Relaxed structures from a DFT study of Ru(C2H5)Cp(CO)2 adsorbed on Ru(0001) precovered with 1.9 (Cp) per nm²

They can include metastable forms and reference structures, such as a clean host or a free molecule. Learned potentials proposed many of the starting structures, and made any amorphous part.

A slab (C24H25O2Ru101), relaxed in rev-vdW-DF2 with the first 50 atoms held:
152
Lattice="13.5531 0 0 -6.7765 11.7373 0 0 0 27.5" pbc="T T F"
Ru 0 1.565 6
Ru 2.711 1.565 6
Ru 5.421 1.565 6
Ru 8.132 1.565 6
Ru 10.842 1.565 6
Ru -1.355 3.912 6
Ru 1.355 3.912 6
Ru 4.066 3.912 6
Ru 6.777 3.912 6
Ru 9.487 3.912 6
Ru -2.711 6.26 6
Ru 0 6.26 6
Ru 2.711 6.26 6
Ru 5.421 6.26 6
Ru 8.132 6.26 6
Ru -4.066 8.607 6
Ru -1.355 8.607 6
Ru 1.355 8.607 6
Ru 4.066 8.607 6
Ru 6.776 8.607 6
Ru -5.421 10.955 6
Ru -2.711 10.955 6
Ru 0 10.955 6
Ru 2.711 10.955 6
Ru 5.421 10.955 6
Ru 1.355 0.782 8.138
Ru 4.066 0.782 8.138
Ru 6.777 0.782 8.138
Ru 9.487 0.782 8.138
Ru 12.198 0.782 8.138
Ru 0 3.13 8.138
Ru 2.711 3.13 8.138
Ru 5.421 3.13 8.138
Ru 8.132 3.13 8.138
Ru 10.843 3.13 8.138
Ru -1.355 5.477 8.138
Ru 1.355 5.477 8.138
Ru 4.066 5.477 8.138
Ru 6.777 5.477 8.138
Ru 9.487 5.477 8.138
Ru -2.711 7.825 8.138
Ru 0 7.825 8.138
Ru 2.711 7.825 8.138
Ru 5.421 7.825 8.138
Ru 8.132 7.825 8.138
Ru -4.066 10.172 8.138
Ru -1.355 10.172 8.138
Ru 1.355 10.172 8.138
Ru 4.066 10.172 8.138
Ru 6.777 10.172 8.138
Ru 9.492 3.91 10.243
Ru 2.707 1.537 10.284
Ru 0.015 1.555 10.309
Ru 5.419 1.565 10.294
Ru 8.137 1.563 10.271
Ru 10.846 1.567 10.282
Ru -1.352 3.911 10.272
Ru 1.349 3.919 10.265
Ru 4.067 3.911 10.263
Ru 6.778 3.911 10.273
Ru -2.702 6.263 10.252
Ru 0.001 6.264 10.28
Ru 2.714 6.253 10.279
Ru 5.416 6.256 10.256
Ru 8.141 6.263 10.262
Ru -4.059 8.605 10.276
Ru -1.359 8.614 10.262
Ru 1.356 8.607 10.276
Ru 4.071 8.597 10.257
Ru 6.778 8.61 10.263
Ru -5.398 10.969 10.287
Ru -2.719 10.967 10.266
Ru -0.003 10.954 10.274
Ru 2.703 10.959 10.259
Ru 5.419 10.96 10.277
Ru 6.764 0.811 12.321
Ru 12.215 0.788 12.317
Ru -0.002 3.133 12.323
Ru 5.458 3.115 12.314
Ru 8.123 3.111 12.311
Ru 2.7 3.186 12.328
Ru 1.354 5.516 12.317
Ru 6.8 5.469 12.341
Ru 9.519 5.474 12.34
Ru -2.698 7.847 12.323
Ru -0.001 7.826 12.324
Ru 2.678 7.796 12.315
Ru 5.411 7.803 12.335
Ru 8.17 7.803 12.305
Ru 6.741 10.149 12.344
Ru -1.379 10.164 12.334
Ru 4.06 10.172 12.342
Ru 4.115 0.788 12.441
Ru 9.486 0.765 12.424
Ru 10.863 3.121 12.412
Ru -1.315 5.491 12.406
Ru 4.083 5.486 12.407
Ru -4.05 10.1 12.449
Ru 1.325 10.177 12.36
Ru 1.343 0.784 12.501
C 2.792 1.663 13.899
C -5.376 10.531 13.973
O 2.809 2.823 14.425
C 6.611 6.716 14.415
C 2.792 9.719 14.431
C 8.764 0.18 14.541
C 10.195 0.236 14.531
C -1.964 3.493 14.508
C 10.175 3.769 14.485
C -1.25 4.788 14.512
C 5.029 4.992 14.519
C 9.968 5.229 14.451
C 6.468 5.28 14.482
C -2.242 5.828 14.482
C 4.316 6.234 14.53
C 5.295 7.34 14.456
O 7.163 9.955 14.461
C 1.57 10.506 14.489
C 3.941 10.598 14.476
H 7.521 7.259 14.697
H 2.822 8.666 14.726
H -1.498 9.744 14.748
H -2.061 6.843 14.841
Ru -3.96 11.633 14.835
H 8.127 0.966 14.949
H 9.421 3.083 14.88
H 4.606 4.051 14.873
H 7.207 4.609 14.922
H 4.901 10.33 14.92
H 0.346 1.059 14.962
H 10.769 1.054 14.963
H 12.032 2.603 14.957
H -0.259 4.907 14.951
H 9.158 5.686 15.029
H 3.321 6.341 14.963
H 5.153 8.278 14.996
H 0.689 10.144 15.021
H 5.722 0.639 15.262
C -2.07 10.38 15.431
C 4.956 0.021 15.725
C 0.981 0.721 15.796
H -3.617 8.951 16.207
C -3.173 9.944 16.224
H -6.274 11.57 16.23
H 1.673 2.701 16.402
C 3.991 0.449 16.676
C 1.133 1.837 16.813
C -3.625 11.054 16.983
H 3.914 1.442 17.108
H 0.131 2.192 17.118
H 1.644 1.518 17.734
H -4.445 11.042 17.695

A slab (C24H25O2Ru101), relaxed in rev-vdW-DF2 with the first 50 atoms held:
152
Lattice="13.5531 0 0 -6.7765 11.7373 0 0 0 27.5" pbc="T T F"
Ru 0 1.565 6
Ru 2.711 1.565 6
Ru 5.421 1.565 6
Ru 8.132 1.565 6
Ru 10.842 1.565 6
Ru -1.355 3.912 6
Ru 1.355 3.912 6
Ru 4.066 3.912 6
Ru 6.777 3.912 6
Ru 9.487 3.912 6
Ru -2.711 6.26 6
Ru 0 6.26 6
Ru 2.711 6.26 6
Ru 5.421 6.26 6
Ru 8.132 6.26 6
Ru -4.066 8.607 6
Ru -1.355 8.607 6
Ru 1.355 8.607 6
Ru 4.066 8.607 6
Ru 6.776 8.607 6
Ru -5.421 10.955 6
Ru -2.711 10.955 6
Ru 0 10.955 6
Ru 2.711 10.955 6
Ru 5.421 10.955 6
Ru 1.355 0.782 8.138
Ru 4.066 0.782 8.138
Ru 6.777 0.782 8.138
Ru 9.487 0.782 8.138
Ru 12.198 0.782 8.138
Ru 0 3.13 8.138
Ru 2.711 3.13 8.138
Ru 5.421 3.13 8.138
Ru 8.132 3.13 8.138
Ru 10.843 3.13 8.138
Ru -1.355 5.477 8.138
Ru 1.355 5.477 8.138
Ru 4.066 5.477 8.138
Ru 6.777 5.477 8.138
Ru 9.487 5.477 8.138
Ru -2.711 7.825 8.138
Ru 0 7.825 8.138
Ru 2.711 7.825 8.138
Ru 5.421 7.825 8.138
Ru 8.132 7.825 8.138
Ru -4.066 10.172 8.138
Ru -1.355 10.172 8.138
Ru 1.355 10.172 8.138
Ru 4.066 10.172 8.138
Ru 6.777 10.172 8.138
Ru 4.073 3.924 10.235
Ru -4.054 8.605 10.249
Ru -0.001 10.959 10.24
Ru -0.001 1.56 10.267
Ru 2.716 1.576 10.28
Ru 5.415 1.571 10.265
Ru 8.129 1.569 10.268
Ru 10.848 1.567 10.262
Ru -1.361 3.909 10.272
Ru 1.351 3.908 10.279
Ru 6.763 3.902 10.289
Ru 9.478 3.917 10.259
Ru -2.71 6.248 10.26
Ru 0.001 6.262 10.284
Ru 2.714 6.251 10.278
Ru 5.421 6.258 10.295
Ru 8.13 6.26 10.277
Ru -1.349 8.604 10.265
Ru 1.352 8.604 10.268
Ru 4.069 8.604 10.286
Ru 6.777 8.601 10.263
Ru 5.424 10.949 10.282
Ru -5.432 10.954 10.286
Ru -2.718 10.955 10.281
Ru 2.713 10.953 10.279
Ru 1.357 0.785 12.342
Ru 4.104 0.775 12.32
Ru 6.777 0.796 12.313
Ru 9.489 0.793 12.34
Ru 8.131 3.122 12.312
Ru -0.008 3.157 12.307
Ru -1.364 5.473 12.326
Ru 1.33 5.467 12.325
Ru 6.813 5.473 12.349
Ru 9.525 5.482 12.312
Ru -2.7 7.777 12.311
Ru 2.735 7.812 12.318
Ru 5.386 7.842 12.336
Ru 4.071 10.14 12.314
Ru 12.185 0.794 12.404
Ru 2.683 3.156 12.431
Ru 10.83 3.155 12.411
Ru 4.028 5.473 12.372
Ru 0.012 7.799 12.445
Ru 8.144 7.8 12.352
Ru -4.084 10.161 12.354
Ru -1.351 10.179 12.35
Ru 1.363 10.17 12.367
Ru 6.764 10.151 12.428
Ru 5.401 3.107 12.456
C 2.608 2.273 14.139
C 5.727 4.204 14.066
C -4.445 8.685 14.442
C 0.189 10.578 14.422
C 11.231 0.479 14.488
C 9.861 1.018 14.456
C 12.168 1.567 14.528
C 10 2.481 14.49
C 11.395 2.824 14.536
O 6.651 4.916 14.513
C 7.818 8.028 14.481
C 0.779 8.312 14.535
C -0.653 8.39 14.533
C 6.806 9.095 14.517
C 1.321 9.683 14.488
C -1.053 9.809 14.464
C -4.622 10.125 14.48
C 7.475 10.364 14.531
O 1.985 1.356 14.667
H -3.521 8.181 14.737
H 0.23 11.63 14.72
H 4.863 1.185 14.781
H 9.206 3.144 14.843
H -0.377 1.503 14.941
Ru 3.904 3.749 14.869
H 7.659 7.045 14.924
H 5.798 8.932 14.905
H 4.676 11.211 14.855
H 9.062 0.535 15.026
H -1.773 3.749 14.967
H 1.359 5.306 14.99
H 3.665 6.764 15.004
H 1.332 7.487 14.978
H -1.29 7.611 14.955
H 2.267 9.948 14.963
H -1.917 10.187 15.015
H -3.928 10.793 14.991
H -6.494 11.263 14.98
H 6.957 2.288 15.428
C 4.828 1.906 15.62
C 2.246 5.115 15.598
C 3.462 5.871 15.596
C 6.217 2.062 16.212
H 4.107 1.511 16.352
C 2.391 4.036 16.527
C 4.364 5.241 16.516
H 6.537 1.128 16.714
H 1.648 3.273 16.743
H 5.384 5.554 16.721
H 6.284 2.869 16.959
C 3.698 4.122 17.09
H 4.122 3.438 17.82

A slab (C24H25O2Ru101), relaxed in rev-vdW-DF2 with the first 50 atoms held:
152
Lattice="13.5531 0 0 -6.7765 11.7373 0 0 0 27.5" pbc="T T F"
Ru 0 1.565 6
Ru 2.711 1.565 6
Ru 5.421 1.565 6
Ru 8.132 1.565 6
Ru 10.842 1.565 6
Ru -1.355 3.912 6
Ru 1.355 3.912 6
Ru 4.066 3.912 6
Ru 6.777 3.912 6
Ru 9.487 3.912 6
Ru -2.711 6.26 6
Ru 0 6.26 6
Ru 2.711 6.26 6
Ru 5.421 6.26 6
Ru 8.132 6.26 6
Ru -4.066 8.607 6
Ru -1.355 8.607 6
Ru 1.355 8.607 6
Ru 4.066 8.607 6
Ru 6.776 8.607 6
Ru -5.421 10.955 6
Ru -2.711 10.955 6
Ru 0 10.955 6
Ru 2.711 10.955 6
Ru 5.421 10.955 6
Ru 1.355 0.782 8.138
Ru 4.066 0.782 8.138
Ru 6.777 0.782 8.138
Ru 9.487 0.782 8.138
Ru 12.198 0.782 8.138
Ru 0 3.13 8.138
Ru 2.711 3.13 8.138
Ru 5.421 3.13 8.138
Ru 8.132 3.13 8.138
Ru 10.843 3.13 8.138
Ru -1.355 5.477 8.138
Ru 1.355 5.477 8.138
Ru 4.066 5.477 8.138
Ru 6.777 5.477 8.138
Ru 9.487 5.477 8.138
Ru -2.711 7.825 8.138
Ru 0 7.825 8.138
Ru 2.711 7.825 8.138
Ru 5.421 7.825 8.138
Ru 8.132 7.825 8.138
Ru -4.066 10.172 8.138
Ru -1.355 10.172 8.138
Ru 1.355 10.172 8.138
Ru 4.066 10.172 8.138
Ru 6.777 10.172 8.138
Ru 0 6.254 10.238
Ru 0.006 1.566 10.259
Ru 2.711 1.567 10.277
Ru 5.422 1.572 10.268
Ru 8.111 1.576 10.269
Ru 10.845 1.565 10.275
Ru -1.359 3.923 10.279
Ru 1.349 3.906 10.282
Ru 4.064 3.915 10.282
Ru 6.789 3.899 10.255
Ru 9.486 3.909 10.287
Ru 5.425 6.241 10.264
Ru -2.711 6.264 10.274
Ru 2.715 6.264 10.277
Ru 8.125 6.262 10.27
Ru -4.07 8.607 10.282
Ru -1.363 8.611 10.252
Ru 1.345 8.616 10.267
Ru 4.074 8.605 10.257
Ru 6.772 8.598 10.286
Ru -5.424 10.949 10.274
Ru 5.42 10.941 10.264
Ru -2.718 10.955 10.268
Ru -0.005 10.968 10.302
Ru 2.709 10.954 10.269
Ru 4.064 0.726 12.324
Ru 9.513 0.771 12.336
Ru 12.194 0.78 12.328
Ru 10.834 3.147 12.311
Ru 2.696 3.169 12.327
Ru 1.366 5.466 12.309
Ru 4.061 5.475 12.317
Ru 6.808 5.479 12.33
Ru 9.467 5.472 12.318
Ru -0.02 7.833 12.335
Ru 2.694 7.816 12.337
Ru 8.118 7.819 12.329
Ru 6.82 10.138 12.319
Ru -4.066 10.181 12.326
Ru -1.365 10.197 12.329
Ru 1.329 10.166 12.321
Ru 1.371 0.785 12.381
Ru 6.742 0.757 12.442
Ru -0.009 3.114 12.414
Ru 8.111 3.162 12.415
Ru -1.373 5.488 12.408
Ru -2.75 7.844 12.417
Ru 5.423 7.809 12.442
Ru 4.086 10.151 12.357
Ru 5.395 3.127 12.455
C 8.025 1.494 13.879
C 4.714 3.073 14.265
O 9.053 0.961 14.422
C -0.437 7.755 14.449
C 2.93 9.12 14.414
C 0.06 0.355 14.453
C 12.373 1.117 14.457
C 1.186 1.258 14.516
C -0.794 2.532 14.505
C 0.635 2.627 14.545
C -1.931 5.911 14.512
C -0.54 6.291 14.458
C -2.731 7.155 14.531
C 4.433 7.323 14.519
C 3.006 7.673 14.47
C -1.818 8.262 14.487
C 5.206 8.536 14.546
C 4.27 9.681 14.475
H 2.045 9.697 14.707
H 6.901 11.04 14.747
H 5.046 0.552 14.786
H 0.267 5.648 14.819
H -2.064 9.264 14.847
H 11.448 0.775 14.921
Ru 6.708 2.745 14.851
O 3.699 3.194 14.912
H -1.464 3.295 14.901
H 4.78 6.367 14.912
H 2.246 7.047 14.938
H 2.134 1.004 14.991
H 1.193 3.461 14.967
H 9.269 4.248 15.037
H -2.273 5.014 15.028
H 7.046 5.768 15.021
H -3.725 7.209 14.976
H 0.349 8.267 15.01
H 6.19 8.607 15.01
H 4.456 10.604 15.024
H 0.356 11.114 15.378
C 5.664 0.959 15.609
C 8.377 4.065 15.632
C 7.188 4.861 15.612
C -0.235 11.594 16.173
H 4.965 1.356 16.361
C 8.179 2.982 16.548
C 6.252 4.264 16.513
H -0.857 10.811 16.647
H 5.238 4.606 16.71
H 8.896 2.199 16.776
H 7.251 0.215 16.936
C 6.866 3.115 17.087
H 6.405 2.443 17.806

A slab (C24H25O2Ru101), relaxed in rev-vdW-DF2 with the first 50 atoms held:
152
Lattice="13.5531 0 0 -6.7765 11.7373 0 0 0 27.5" pbc="T T F"
Ru 0 1.565 6
Ru 2.711 1.565 6
Ru 5.421 1.565 6
Ru 8.132 1.565 6
Ru 10.842 1.565 6
Ru -1.355 3.912 6
Ru 1.355 3.912 6
Ru 4.066 3.912 6
Ru 6.777 3.912 6
Ru 9.487 3.912 6
Ru -2.711 6.26 6
Ru 0 6.26 6
Ru 2.711 6.26 6
Ru 5.421 6.26 6
Ru 8.132 6.26 6
Ru -4.066 8.607 6
Ru -1.355 8.607 6
Ru 1.355 8.607 6
Ru 4.066 8.607 6
Ru 6.776 8.607 6
Ru -5.421 10.955 6
Ru -2.711 10.955 6
Ru 0 10.955 6
Ru 2.711 10.955 6
Ru 5.421 10.955 6
Ru 1.355 0.782 8.138
Ru 4.066 0.782 8.138
Ru 6.777 0.782 8.138
Ru 9.487 0.782 8.138
Ru 12.198 0.782 8.138
Ru 0 3.13 8.138
Ru 2.711 3.13 8.138
Ru 5.421 3.13 8.138
Ru 8.132 3.13 8.138
Ru 10.843 3.13 8.138
Ru -1.355 5.477 8.138
Ru 1.355 5.477 8.138
Ru 4.066 5.477 8.138
Ru 6.777 5.477 8.138
Ru 9.487 5.477 8.138
Ru -2.711 7.825 8.138
Ru 0 7.825 8.138
Ru 2.711 7.825 8.138
Ru 5.421 7.825 8.138
Ru 8.132 7.825 8.138
Ru -4.066 10.172 8.138
Ru -1.355 10.172 8.138
Ru 1.355 10.172 8.138
Ru 4.066 10.172 8.138
Ru 6.777 10.172 8.138
Ru 5.42 1.554 10.245
Ru -2.714 6.256 10.248
Ru 0.002 10.954 10.249
Ru -0.005 1.563 10.273
Ru 2.72 1.571 10.272
Ru 8.133 1.57 10.276
Ru 10.843 1.566 10.265
Ru -1.357 3.91 10.273
Ru 1.347 3.906 10.272
Ru 4.064 3.903 10.266
Ru 6.774 3.913 10.285
Ru 9.481 3.919 10.264
Ru 0.003 6.258 10.268
Ru 2.717 6.261 10.262
Ru 5.421 6.26 10.3
Ru 8.128 6.269 10.284
Ru -4.05 8.605 10.274
Ru -1.35 8.607 10.267
Ru 1.349 8.602 10.279
Ru 4.063 8.602 10.277
Ru 6.769 8.6 10.263
Ru -5.425 10.959 10.287
Ru -2.711 10.959 10.276
Ru 2.714 10.953 10.289
Ru 5.415 10.95 10.265
Ru 6.772 0.773 12.31
Ru 8.144 3.134 12.31
Ru -0.002 3.166 12.306
Ru -1.336 5.457 12.317
Ru 1.359 5.471 12.317
Ru 9.513 5.493 12.31
Ru 2.717 7.812 12.324
Ru 4.027 10.134 12.32
Ru -4.059 10.172 12.31
Ru 1.362 10.179 12.32
Ru 6.768 10.184 12.328
Ru 1.361 0.784 12.358
Ru 4.128 0.785 12.388
Ru 9.476 0.793 12.36
Ru 12.188 0.802 12.393
Ru 5.42 3.106 12.435
Ru 2.709 3.189 12.388
Ru 10.834 3.161 12.413
Ru 4.015 5.477 12.356
Ru 6.816 5.456 12.351
Ru -2.696 7.82 12.368
Ru 0.022 7.811 12.394
Ru 5.423 7.836 12.438
Ru 8.135 7.821 12.374
Ru -1.351 10.194 12.437
C 3 1.728 13.864
C 5.78 3.993 14.139
O 2.052 1.043 14.406
C 7.976 9.114 14.441
C 11.104 0.5 14.495
C 9.787 1.133 14.482
C 12.129 1.509 14.519
C 10.03 2.583 14.511
C 11.447 2.819 14.537
C -1.045 7.446 14.481
C 7.639 7.714 14.514
C -2.304 8.192 14.472
C 0.064 8.362 14.526
C 5.646 8.961 14.533
C -1.93 9.626 14.53
C -0.496 9.725 14.54
C 6.759 9.913 14.467
O 6.67 4.739 14.571
C 6.167 7.63 14.557
H -4.611 9.531 14.738
H 5.436 1.03 14.768
Ru 3.999 3.332 14.838
H -0.98 6.404 14.806
H 4.473 11.221 14.848
H -0.426 1.362 14.936
H 9.291 3.302 14.872
H 1.306 4.718 14.885
H 4.646 9.21 14.892
H 0.044 10.58 14.947
H 6.741 10.891 14.948
H 8.942 0.693 15.018
H -1.649 3.714 14.96
H 5.652 6.78 14.994
H 8.274 6.95 14.966
H -3.158 7.812 15.041
H 1.035 8.12 14.96
H -2.573 10.393 14.965
H 3.46 6.327 15.097
C 2.173 4.541 15.524
C 5.154 1.64 15.642
C 3.323 5.386 15.628
H 7.16 2.47 15.812
H 4.429 1.058 16.235
C 6.4 1.982 16.44
C 2.345 3.435 16.412
H 1.659 2.601 16.535
C 4.219 4.782 16.569
H 6.855 1.062 16.851
H 5.195 5.162 16.861
C 3.605 3.59 17.055
H 6.211 2.652 17.294
H 4.03 2.908 17.786

A slab (C24H25O2Ru101), relaxed in rev-vdW-DF2 with the first 50 atoms held:
152
Lattice="13.5531 0 0 -6.7765 11.7373 0 0 0 27.5" pbc="T T F"
Ru 0 1.565 6
Ru 2.711 1.565 6
Ru 5.421 1.565 6
Ru 8.132 1.565 6
Ru 10.842 1.565 6
Ru -1.355 3.912 6
Ru 1.355 3.912 6
Ru 4.066 3.912 6
Ru 6.777 3.912 6
Ru 9.487 3.912 6
Ru -2.711 6.26 6
Ru 0 6.26 6
Ru 2.711 6.26 6
Ru 5.421 6.26 6
Ru 8.132 6.26 6
Ru -4.066 8.607 6
Ru -1.355 8.607 6
Ru 1.355 8.607 6
Ru 4.066 8.607 6
Ru 6.776 8.607 6
Ru -5.421 10.955 6
Ru -2.711 10.955 6
Ru 0 10.955 6
Ru 2.711 10.955 6
Ru 5.421 10.955 6
Ru 1.355 0.782 8.138
Ru 4.066 0.782 8.138
Ru 6.777 0.782 8.138
Ru 9.487 0.782 8.138
Ru 12.198 0.782 8.138
Ru 0 3.13 8.138
Ru 2.711 3.13 8.138
Ru 5.421 3.13 8.138
Ru 8.132 3.13 8.138
Ru 10.843 3.13 8.138
Ru -1.355 5.477 8.138
Ru 1.355 5.477 8.138
Ru 4.066 5.477 8.138
Ru 6.777 5.477 8.138
Ru 9.487 5.477 8.138
Ru -2.711 7.825 8.138
Ru 0 7.825 8.138
Ru 2.711 7.825 8.138
Ru 5.421 7.825 8.138
Ru 8.132 7.825 8.138
Ru -4.066 10.172 8.138
Ru -1.355 10.172 8.138
Ru 1.355 10.172 8.138
Ru 4.066 10.172 8.138
Ru 6.777 10.172 8.138
Ru 0.004 10.948 10.242
Ru -0.008 1.56 10.273
Ru 2.707 1.565 10.285
Ru 5.418 1.564 10.282
Ru 8.134 1.567 10.282
Ru 10.851 1.57 10.262
Ru -1.359 3.914 10.267
Ru 1.353 3.917 10.28
Ru 4.062 3.918 10.273
Ru 6.774 3.92 10.285
Ru 9.482 3.921 10.261
Ru -2.715 6.256 10.276
Ru -0.003 6.258 10.286
Ru 2.702 6.262 10.264
Ru 5.422 6.262 10.264
Ru 8.136 6.262 10.272
Ru -4.061 8.612 10.284
Ru -1.357 8.605 10.269
Ru 1.351 8.606 10.284
Ru 4.065 8.604 10.281
Ru 6.775 8.603 10.272
Ru 5.423 10.95 10.252
Ru -5.426 10.959 10.269
Ru -2.709 10.955 10.261
Ru 2.716 10.957 10.276
Ru 1.343 0.78 12.326
Ru 9.493 0.788 12.339
Ru 2.672 3.139 12.325
Ru 5.421 3.128 12.312
Ru 0.031 3.151 12.32
Ru 8.138 3.171 12.314
Ru -1.358 5.496 12.333
Ru 1.326 5.473 12.339
Ru 9.508 5.501 12.337
Ru -2.716 7.799 12.336
Ru 0.008 7.801 12.336
Ru 2.657 7.841 12.334
Ru 8.182 7.837 12.33
Ru 1.38 10.14 12.329
Ru -4.101 10.169 12.326
Ru 4.072 10.154 12.325
Ru 6.812 10.178 12.325
Ru 4.043 0.803 12.43
Ru 6.776 0.79 12.365
Ru 12.215 0.772 12.406
Ru 10.843 3.148 12.424
Ru 4.049 5.47 12.397
Ru 6.785 5.477 12.43
Ru 5.429 7.842 12.353
Ru -1.357 10.165 12.359
C -0.292 11.261 14.436
C 11.127 0.389 14.471
C 6.29 0.961 14.48
C 9.803 1.019 14.459
C 4.83 1.191 14.517
C 12.144 1.405 14.526
C 10.045 2.47 14.507
C 11.46 2.714 14.545
C 4.593 5.228 14.534
C 6.581 6.495 14.524
C 4.237 6.62 14.479
C 5.453 7.435 14.473
C -1.584 10.589 14.476
C -2.605 11.652 14.516
C 6.071 5.154 14.554
H 0.632 10.763 14.745
H 3.265 7.006 14.797
H 4.503 11.095 14.798
H 4.383 2.087 14.949
H 9.307 3.181 14.884
H 7.568 6.782 14.891
H -3.608 11.496 14.913
H 8.977 0.57 15.015
H -0.43 1.249 14.979
H 6.991 1.632 14.981
H -1.643 3.605 14.985
H 6.61 4.316 15
H 3.953 4.47 14.989
H 5.496 8.39 15
H -1.715 9.633 14.988
H 7.619 10.27 15.179
O 2.234 2.421 16.164
C 7.595 10.165 16.267
H 5.406 10.18 16.744
C 1.708 1.572 16.76
H -3.771 10.031 16.811
C -4.811 10.044 17.129
C 6.436 10.109 17.084
Ru 0.839 0.229 17.707
C -0.615 1.354 17.968
O 11.99 2.012 18.092
C -5.278 9.899 18.463
C 6.852 9.952 18.453
H 2.19 3.09 18.965
H -4.652 9.804 19.347
H 6.197 9.854 19.315
H 2.822 0.679 19.435
C 1.774 1.009 19.496
C 1.709 2.505 19.762
H 0.673 2.863 19.854
H 1.293 0.457 20.319
H 2.224 2.756 20.706

A slab (C24H25O2Ru101), relaxed in rev-vdW-DF2 with the first 50 atoms held:
152
Lattice="13.5531 0 0 -6.7765 11.7373 0 0 0 30" pbc="T T F"
Ru 0 1.565 6
Ru 2.711 1.565 6
Ru 5.421 1.565 6
Ru 8.132 1.565 6
Ru 10.842 1.565 6
Ru -1.355 3.912 6
Ru 1.355 3.912 6
Ru 4.066 3.912 6
Ru 6.777 3.912 6
Ru 9.487 3.912 6
Ru -2.711 6.26 6
Ru 0 6.26 6
Ru 2.711 6.26 6
Ru 5.421 6.26 6
Ru 8.132 6.26 6
Ru -4.066 8.607 6
Ru -1.355 8.607 6
Ru 1.355 8.607 6
Ru 4.066 8.607 6
Ru 6.776 8.607 6
Ru -5.421 10.955 6
Ru -2.711 10.955 6
Ru 0 10.955 6
Ru 2.711 10.955 6
Ru 5.421 10.955 6
Ru 1.355 0.782 8.138
Ru 4.066 0.782 8.138
Ru 6.777 0.782 8.138
Ru 9.487 0.782 8.138
Ru 12.198 0.782 8.138
Ru 0 3.13 8.138
Ru 2.711 3.13 8.138
Ru 5.421 3.13 8.138
Ru 8.132 3.13 8.138
Ru 10.843 3.13 8.138
Ru -1.355 5.477 8.138
Ru 1.355 5.477 8.138
Ru 4.066 5.477 8.138
Ru 6.777 5.477 8.138
Ru 9.487 5.477 8.138
Ru -2.711 7.825 8.138
Ru 0 7.825 8.138
Ru 2.711 7.825 8.138
Ru 5.421 7.825 8.138
Ru 8.132 7.825 8.138
Ru -4.066 10.172 8.138
Ru -1.355 10.172 8.138
Ru 1.355 10.172 8.138
Ru 4.066 10.172 8.138
Ru 6.777 10.172 8.138
Ru 0.005 10.949 10.242
Ru -0.007 1.56 10.273
Ru 2.708 1.564 10.286
Ru 5.418 1.562 10.281
Ru 8.131 1.569 10.279
Ru 10.853 1.569 10.262
Ru -1.361 3.912 10.27
Ru 1.351 3.916 10.28
Ru 4.063 3.919 10.275
Ru 6.776 3.918 10.283
Ru 9.48 3.921 10.26
Ru -2.716 6.258 10.276
Ru -0.003 6.258 10.285
Ru 2.703 6.263 10.264
Ru 5.422 6.262 10.261
Ru 8.135 6.261 10.272
Ru -4.062 8.611 10.286
Ru -1.357 8.606 10.272
Ru 1.351 8.606 10.283
Ru 4.062 8.607 10.278
Ru 6.772 8.602 10.276
Ru -5.426 10.957 10.271
Ru -2.708 10.953 10.264
Ru 2.716 10.959 10.278
Ru 5.423 10.951 10.254
Ru 1.343 0.783 12.327
Ru 9.493 0.78 12.336
Ru 0.036 3.149 12.321
Ru 2.673 3.138 12.324
Ru 5.428 3.125 12.313
Ru 8.134 3.171 12.318
Ru -1.357 5.494 12.333
Ru 1.328 5.472 12.34
Ru 9.505 5.501 12.337
Ru -2.712 7.795 12.337
Ru 0.009 7.799 12.336
Ru 2.657 7.848 12.338
Ru 8.179 7.836 12.327
Ru 1.381 10.137 12.328
Ru -4.1 10.171 12.328
Ru 4.072 10.159 12.323
Ru 6.81 10.177 12.326
Ru 4.036 0.8 12.434
Ru 6.767 0.789 12.362
Ru 12.213 0.771 12.423
Ru 10.846 3.145 12.412
Ru 4.054 5.463 12.374
Ru 6.786 5.477 12.437
Ru 5.435 7.843 12.358
Ru -1.355 10.162 12.369
C -0.363 11.175 14.442
C 11.208 0.387 14.497
C 6.269 0.884 14.476
C 9.836 0.915 14.458
C 4.814 1.159 14.521
C 12.136 1.481 14.548
C 9.964 2.376 14.48
C 11.356 2.736 14.538
C 5.986 5.16 14.549
C 4.525 5.378 14.506
C 6.633 6.44 14.538
C 4.318 6.808 14.457
C 5.601 7.489 14.487
C -1.672 10.549 14.487
C -2.663 11.641 14.526
H 3.379 7.29 14.748
H 9.161 3.037 14.818
H 0.546 10.65 14.75
H 4.402 2.075 14.949
H 7.636 6.622 14.928
H 4.662 11.117 14.852
H -3.665 11.506 14.935
H 9.035 0.41 15.002
H -0.419 1.411 14.981
H 6.988 1.522 14.995
H -1.829 3.659 14.987
H 6.43 4.266 14.989
H 3.816 4.707 14.995
H 5.737 8.456 14.975
H -1.842 9.591 14.98
O 7.674 9.706 16.435
H 4.835 10.149 16.937
H 3.967 8.637 17.271
C 7.324 9.187 17.413
O 5.44 6.071 17.686
C 4.243 9.614 17.695
H 3.307 10.186 17.834
C 5.976 6.984 18.162
Ru 6.86 8.377 19.022
C 4.999 9.482 19.009
H 5.266 10.48 19.393
H -3.715 8.488 19.456
H 4.367 8.989 19.764
C -4.635 8.398 20.027
H 8.611 6.186 20.132
C 8.273 7.187 20.382
H -5.172 10.547 20.463
C -5.412 9.491 20.55
C 7.086 7.518 21.128
C 7.023 8.935 21.237
H 6.381 6.811 21.555
H 6.235 9.499 21.727
